Relaxed crystal structures

Hf3Zn3N (Fd-3m), relaxed in r2SCAN:
{"group": "Fd-3m", "origin": 2, "cell": {"a": 11.941}, "sites": [["Hf", "48f", 0.4385, 0.125, 0.125], ["Zn", "16c", 0, 0, 0], ["Zn", "32e", 0.2065, 0.2065, 0.2065], ["N", "16d", 0.5, 0.5, 0.5]]}

V3Zn3N (Fd-3m), relaxed in r2SCAN:
{"group": "Fd-3m", "origin": 2, "cell": {"a": 11.008}, "sites": [["V", "48f", 0.4484, 0.125, 0.125], ["Zn", "16c", 0, 0, 0], ["Zn", "32e", 0.2101, 0.2101, 0.2101], ["N", "16d", 0.5, 0.5, 0.5]]}

MoZn (Fd-3m), relaxed in r2SCAN:
{"group": "Fd-3m", "origin": 2, "cell": {"a": 11.165}, "sites": [["Mo", "48f", 0.4522, 0.125, 0.125], ["Zn", "16c", 0, 0, 0], ["Zn", "32e", 0.2078, 0.2078, 0.2078]]}

Mo3Zn3N (Fd-3m), relaxed in r2SCANh:
{"group": "Fd-3m", "origin": 2, "cell": {"a": 11.231}, "sites": [["Mo", "48f", 0.4333, 0.125, 0.125], ["Zn", "16c", 0, 0, 0], ["Zn", "32e", 0.2094, 0.2094, 0.2094], ["N", "16d", 0.5, 0.5, 0.5]]}
